Relaxed structures from a DFT study of tricarbonyl(1,3-cyclohexadiene)ruthenium adsorbed on amorphous SiO2 with 4.1 OH per nm²

They can include metastable forms and reference structures, such as a clean host or a free molecule. Learned potentials proposed many of the starting structures, and made any amorphous part.

A slab (C9H20O63RuSi29), relaxed in r2SCAN+rVV10 with the first 34 atoms held:
122
Lattice="12.0481 0 0 -0.1842 12.0409 0 0 0 32" pbc="T T F"
H 6.495 8.504 5
H 1.397 2.37 5.221
H 5.891 4.253 5.189
H 11.44 11.547 5.236
O 0.269 11.591 5.618
O 0.771 2.226 5.933
O 8.161 3.645 6.092
H 10.633 4.226 6.212
Si 6.606 3.958 6.436
Si 6.571 8.685 6.449
Si 0.771 0.764 6.654
O 7.192 10.182 6.744
H 2.94 4.14 6.884
Si 9.444 3.98 7.027
O 5.941 2.668 7.147
O 7.549 7.546 7.092
O 5.076 8.57 7.086
O 2.237 0.405 7.21
O 6.488 5.182 7.481
O 9.145 0.083 7.704
O 11.695 0.874 7.784
O 9.067 5.368 7.81
O 3.884 10.753 7.875
O 9.703 2.679 7.951
Si 7.654 6.183 7.968
Si 7.948 10.878 8
Si 3.326 0.06 8.346
Si 10.2 1.178 8.301
Si 4.285 9.267 8.312
O 8.806 9.659 8.647
O 2.967 8.441 8.835
O 6.863 11.426 9.101
O 5.329 9.28 9.562
O 2.308 11.819 9.685
Si 3.017 4.297 8.333
O 3.001 5.893 8.475
O 4.47 1.167 8.662
Si 5.37 2.517 8.675
O 4.391 3.754 8.982
O 1.812 3.596 9.166
O 7.311 6.416 9.534
Si 2.845 7.025 9.584
O 6.531 2.628 9.822
O 10.36 1.089 9.9
Si 9.201 9.463 10.209
O 1.407 6.794 10.308
O 10.702 9.956 10.465
O 11.722 3.289 10.552
O 4.127 7.038 10.592
Si 1.289 3.315 10.674
O 8.995 7.951 10.707
Si 7.12 11.49 10.704
O 9.056 3.182 10.754
Si 10.457 2.357 10.912
Si 4.958 8.411 10.914
O 7.976 0.863 11.029
Si 7.627 2.437 11.009
Si 7.646 7.084 10.96
Si 2.002 0.283 11.136
O 8.195 10.362 11.097
O 1.91 1.911 11.222
O 0.33 11.771 11.346
O 6.404 8.004 11.49
O 1.676 4.571 11.664
O 5.882 11.328 11.733
Si 1.172 6.122 11.771
Si 11.45 10.538 11.77
O 3.97 9.274 11.852
O 7.924 6.055 12.171
O 4.376 2.964 12.252
O 0.295 9.297 12.294
O 2.759 11.641 12.273
O 10.726 1.805 12.399
O 11.709 6.15 12.383
O 7.231 2.756 12.548
O 1.969 7.158 12.754
O 10.379 11.156 12.835
Si 3.376 10.299 12.958
Si 10.364 0.624 13.448
C 4.128 3.092 13.362
Si 1.19 8.47 13.363
Si 5.974 11.287 13.383
H 8.038 10.439 13.603
Si 8.231 6.508 13.715
O 9.678 7.268 13.715
O 8.809 0.862 13.814
Si 11.166 6.676 13.844
Si 7.487 1.822 13.877
O 2.3 9.508 13.889
O 7.131 10.25 13.873
O 4.581 10.709 13.933
O 6.289 0.738 13.958
H 3.806 6.063 14.084
H 7.011 8.373 14.129
O 7.082 7.429 14.347
O 0.124 7.833 14.41
O 8.368 5.172 14.64
O 11.342 0.677 14.726
H 11.687 4.723 14.912
O 11.045 5.447 14.902
H 11.642 1.536 15.035
O 0.626 3.232 14.957
C 1.791 3.258 15.014
H 7.705 3.682 15.031
H 5.947 5.125 14.967
H 9.286 5.057 14.956
C 3.791 5.61 15.07
O 7.483 2.741 15.186
Ru 3.635 3.39 15.197
C 5.03 5.062 15.533
H 1.865 6.369 15.617
C 4.009 1.597 15.806
C 2.852 6.253 16.066
O 4.181 0.569 16.272
H 3.209 7.269 16.279
C 4.947 4.294 16.715
H 5.799 3.731 17.075
C 3.63 4.19 17.274
C 2.761 5.427 17.357
H 1.729 5.131 17.555
H 3.508 3.48 18.085
H 3.078 6.025 18.219

A slab (C9H20O63RuSi29), relaxed in r2SCAN+rVV10 with the first 34 atoms held:
122
Lattice="12.0481 0 0 -0.1842 12.0409 0 0 0 32" pbc="T T F"
H 6.495 8.504 5
H 1.397 2.37 5.221
H 5.891 4.253 5.189
H 11.44 11.547 5.236
O 0.269 11.591 5.618
O 0.771 2.226 5.933
O 8.161 3.645 6.092
H 10.633 4.226 6.212
Si 6.606 3.958 6.436
Si 6.571 8.685 6.449
Si 0.771 0.764 6.654
O 7.192 10.182 6.744
H 2.94 4.14 6.884
Si 9.444 3.98 7.027
O 5.941 2.668 7.147
O 7.549 7.546 7.092
O 5.076 8.57 7.086
O 2.237 0.405 7.21
O 6.488 5.182 7.481
O 9.145 0.083 7.704
O 11.695 0.874 7.784
O 9.067 5.368 7.81
O 3.884 10.753 7.875
O 9.703 2.679 7.951
Si 7.654 6.183 7.968
Si 7.948 10.878 8
Si 3.326 0.06 8.346
Si 10.2 1.178 8.301
Si 4.285 9.267 8.312
O 8.806 9.659 8.647
O 2.967 8.441 8.835
O 6.863 11.426 9.101
O 5.329 9.28 9.562
O 2.308 11.819 9.685
Si 3.015 4.292 8.331
O 2.997 5.888 8.47
O 4.47 1.166 8.662
Si 5.368 2.516 8.672
O 4.388 3.751 8.984
O 1.812 3.578 9.155
O 7.318 6.414 9.536
Si 2.848 7.022 9.576
O 6.526 2.622 9.82
O 10.355 1.087 9.9
Si 9.201 9.469 10.212
O 1.405 6.801 10.292
O 10.695 9.974 10.487
O 11.731 3.269 10.551
O 4.131 7.033 10.58
Si 1.298 3.304 10.668
O 9.001 7.954 10.707
Si 7.114 11.489 10.705
O 9.049 3.181 10.754
Si 10.452 2.356 10.911
Si 4.962 8.402 10.91
O 7.972 0.86 11.032
Si 7.62 2.434 11.008
Si 7.654 7.082 10.961
Si 2.01 0.279 11.143
O 8.185 10.358 11.099
O 1.95 1.913 11.231
O 0.334 11.777 11.371
O 6.407 7.996 11.488
O 1.684 4.573 11.637
O 5.873 11.325 11.732
Si 1.179 6.122 11.752
Si 11.434 10.556 11.799
O 3.976 9.257 11.858
O 7.944 6.058 12.173
O 0.254 9.304 12.347
O 2.763 11.621 12.272
O 10.71 1.82 12.403
O 4.72 4.375 12.364
O 11.713 6.144 12.357
O 7.195 2.754 12.537
O 1.972 7.16 12.736
O 10.359 11.187 12.855
Si 3.377 10.28 12.961
C 4.301 4.293 13.425
Si 1.182 8.453 13.37
Si 5.962 11.289 13.384
Si 10.337 0.658 13.467
H 8.037 10.47 13.604
Si 8.237 6.506 13.72
O 9.7 7.238 13.744
O 8.781 0.891 13.83
Si 11.182 6.628 13.835
O 6.255 0.742 13.95
Si 7.443 1.836 13.88
O 2.299 9.489 13.892
O 7.133 10.266 13.873
O 4.578 10.691 13.941
H 7.042 8.397 14.113
O 7.098 7.452 14.335
O 0.83 3.187 14.381
O 0.15 7.768 14.426
C 1.902 3.574 14.634
H 11.669 4.595 14.695
O 8.337 5.176 14.656
O 11.3 0.761 14.754
H 11.824 1.562 14.85
O 11.082 5.348 14.841
H 7.594 3.708 15.036
H 9.251 5.009 14.951
H 4.236 7.019 14.954
O 7.396 2.761 15.181
Ru 3.555 4.216 15.205
H 6.098 5.554 15.699
C 4.092 6.286 15.74
C 4.281 2.574 15.898
H 1.919 6.501 15.91
C 5.147 5.446 16.205
C 2.808 5.988 16.258
O 4.645 1.626 16.419
C 2.772 4.882 17.173
H 1.785 4.537 17.464
C 5.229 5.062 17.665
H 5.887 4.197 17.767
C 3.838 4.764 18.241
H 5.709 5.88 18.213
H 3.804 3.762 18.673
H 3.6 5.458 19.056

A slab (C9H20O63RuSi29), relaxed in r2SCAN+rVV10 with the first 34 atoms held:
122
Lattice="12.0481 0 0 -0.1842 12.0409 0 0 0 32" pbc="T T F"
H 6.495 8.504 5
H 1.397 2.37 5.221
H 5.891 4.253 5.189
H 11.44 11.547 5.236
O 0.269 11.591 5.618
O 0.771 2.226 5.933
O 8.161 3.645 6.092
H 10.633 4.226 6.212
Si 6.606 3.958 6.436
Si 6.571 8.685 6.449
Si 0.771 0.764 6.654
O 7.192 10.182 6.744
H 2.94 4.14 6.884
Si 9.444 3.98 7.027
O 5.941 2.668 7.147
O 7.549 7.546 7.092
O 5.076 8.57 7.086
O 2.237 0.405 7.21
O 6.488 5.182 7.481
O 9.145 0.083 7.704
O 11.695 0.874 7.784
O 9.067 5.368 7.81
O 3.884 10.753 7.875
O 9.703 2.679 7.951
Si 7.654 6.183 7.968
Si 7.948 10.878 8
Si 3.326 0.06 8.346
Si 10.2 1.178 8.301
Si 4.285 9.267 8.312
O 8.806 9.659 8.647
O 2.967 8.441 8.835
O 6.863 11.426 9.101
O 5.329 9.28 9.562
O 2.308 11.819 9.685
Si 3.013 4.293 8.331
O 2.999 5.888 8.476
O 4.471 1.166 8.662
Si 5.369 2.518 8.674
O 4.386 3.752 8.982
O 1.806 3.581 9.151
O 7.319 6.41 9.54
Si 2.844 7.025 9.581
O 6.534 2.636 9.815
O 10.363 1.088 9.9
Si 9.2 9.464 10.209
O 1.403 6.8 10.297
O 10.704 9.949 10.46
O 11.72 3.287 10.558
O 4.124 7.039 10.593
Si 1.286 3.308 10.662
O 8.997 7.953 10.709
Si 7.119 11.494 10.705
O 9.059 3.183 10.758
Si 10.457 2.351 10.918
Si 4.961 8.41 10.913
O 7.976 0.869 11.016
Si 7.626 2.441 11.003
Si 7.652 7.081 10.967
Si 2.001 0.278 11.137
O 8.192 10.363 11.095
O 1.902 1.905 11.219
O 0.336 11.752 11.357
O 6.403 7.996 11.491
O 1.69 4.57 11.635
O 5.885 11.344 11.743
Si 1.186 6.118 11.758
Si 11.446 10.524 11.772
O 3.984 9.275 11.86
O 4.354 3.027 12.198
O 7.939 6.073 12.195
O 0.276 9.277 12.31
O 2.765 11.641 12.269
O 10.726 1.792 12.404
O 11.731 6.133 12.384
O 7.218 2.765 12.537
O 1.988 7.158 12.733
O 10.364 11.142 12.824
Si 3.384 10.304 12.959
C 4.01 3.311 13.252
Si 10.342 0.606 13.442
Si 1.203 8.461 13.358
Si 5.965 11.318 13.396
Si 8.267 6.539 13.733
O 9.728 7.274 13.723
H 8.038 10.518 13.663
O 8.778 0.838 13.774
H 4.116 6.412 13.84
Si 7.481 1.832 13.867
Si 11.203 6.655 13.85
O 2.305 9.508 13.881
O 7.129 10.291 13.893
O 4.576 10.726 13.943
O 6.261 0.773 13.967
H 7.087 8.442 14.136
O 7.148 7.498 14.361
O 0.177 7.793 14.427
H 6.066 4.997 14.492
O 11.285 0.636 14.744
O 8.403 5.208 14.666
O 0.588 3.107 14.805
H 11.66 4.642 14.826
C 4.174 5.928 14.806
C 1.732 3.329 14.868
O 11.085 5.416 14.899
H 11.629 1.481 15.045
H 7.744 3.696 15.026
Ru 3.519 3.845 15.028
H 9.322 5.085 14.974
O 7.538 2.751 15.172
C 5.294 5.149 15.234
H 2.121 6.359 15.43
C 3.066 5.897 15.687
C 4.277 2.371 16.011
O 4.708 1.536 16.659
C 5.752 5.22 16.671
H 6.33 6.142 16.8
H 6.431 4.391 16.875
C 3.246 5.098 16.86
H 2.36 4.925 17.464
C 4.549 5.182 17.625
H 4.622 4.332 18.306
H 4.527 6.079 18.255

A slab (C9H20O63RuSi29), relaxed in r2SCAN+rVV10 with the first 34 atoms held:
122
Lattice="12.0481 0 0 -0.1842 12.0409 0 0 0 32" pbc="T T F"
H 6.495 8.504 5
H 1.397 2.37 5.221
H 5.891 4.253 5.189
H 11.44 11.547 5.236
O 0.269 11.591 5.618
O 0.771 2.226 5.933
O 8.161 3.645 6.092
H 10.633 4.226 6.212
Si 6.606 3.958 6.436
Si 6.571 8.685 6.449
Si 0.771 0.764 6.654
O 7.192 10.182 6.744
H 2.94 4.14 6.884
Si 9.444 3.98 7.027
O 5.941 2.668 7.147
O 7.549 7.546 7.092
O 5.076 8.57 7.086
O 2.237 0.405 7.21
O 6.488 5.182 7.481
O 9.145 0.083 7.704
O 11.695 0.874 7.784
O 9.067 5.368 7.81
O 3.884 10.753 7.875
O 9.703 2.679 7.951
Si 7.654 6.183 7.968
Si 7.948 10.878 8
Si 3.326 0.06 8.346
Si 10.2 1.178 8.301
Si 4.285 9.267 8.312
O 8.806 9.659 8.647
O 2.967 8.441 8.835
O 6.863 11.426 9.101
O 5.329 9.28 9.562
O 2.308 11.819 9.685
Si 3.014 4.289 8.329
O 2.994 5.884 8.463
O 4.471 1.166 8.662
Si 5.368 2.516 8.671
O 4.386 3.749 8.987
O 1.809 3.567 9.146
O 7.315 6.421 9.532
Si 2.851 7.02 9.571
O 6.53 2.626 9.813
O 10.357 1.095 9.902
Si 9.198 9.469 10.213
O 1.409 6.796 10.286
O 10.688 9.983 10.497
O 11.734 3.274 10.559
O 4.138 7.027 10.568
Si 1.303 3.299 10.663
O 8.999 7.957 10.71
Si 7.109 11.489 10.705
O 9.047 3.177 10.787
Si 10.456 2.358 10.919
Si 4.962 8.397 10.91
O 7.97 0.86 11.025
Si 7.611 2.432 11.012
Si 7.652 7.082 10.96
Si 2.015 0.271 11.146
O 8.184 10.361 11.104
O 1.946 1.905 11.229
O 0.344 11.758 11.38
O 6.409 7.999 11.492
O 1.712 4.566 11.624
Si 1.194 6.113 11.745
O 5.87 11.325 11.733
Si 11.437 10.546 11.811
O 3.968 9.249 11.853
O 7.945 6.044 12.154
O 2.774 11.618 12.272
O 10.734 1.812 12.407
O 11.73 6.117 12.351
O 0.229 9.278 12.361
O 7.137 2.737 12.529
O 1.98 7.152 12.729
O 10.382 11.193 12.885
O 4.933 5.147 13.014
Si 3.37 10.267 12.961
Si 1.179 8.431 13.374
Si 5.953 11.267 13.385
Si 10.314 0.672 13.465
H 8.004 10.382 13.47
Si 8.244 6.441 13.712
O 9.706 7.176 13.743
O 8.751 0.892 13.791
Si 11.194 6.583 13.833
Si 7.403 1.825 13.873
O 2.275 9.493 13.881
O 7.131 10.245 13.858
O 4.571 10.67 13.944
O 6.231 0.716 13.971
H 3.411 2.496 13.978
H 1.593 3.892 13.954
C 4.708 5.169 14.138
H 7.029 8.311 14.142
O 7.119 7.373 14.372
O 0.155 7.728 14.428
O 8.362 5.072 14.581
O 11.258 0.925 14.758
O 11.08 5.295 14.825
H 11.797 4.656 14.891
H 9.264 4.919 14.914
C 2.941 2.533 14.964
C 1.782 3.543 14.973
H 7.59 3.67 15.056
H 2.57 1.52 15.162
O 7.367 2.725 15.189
H 0.868 3.035 15.316
H 11.171 0.344 15.514
H 1.452 5.588 15.793
C 2.102 4.721 15.877
H 4.881 2.287 15.994
C 3.984 2.897 16
Ru 4.264 5.121 15.995
C 4.046 7.003 16.226
O 3.883 8.132 16.335
C 6.016 5.178 16.774
C 2.581 4.439 17.206
C 3.588 3.446 17.257
O 7.031 5.206 17.305
H 2.274 4.987 18.088
H 4.116 3.231 18.179
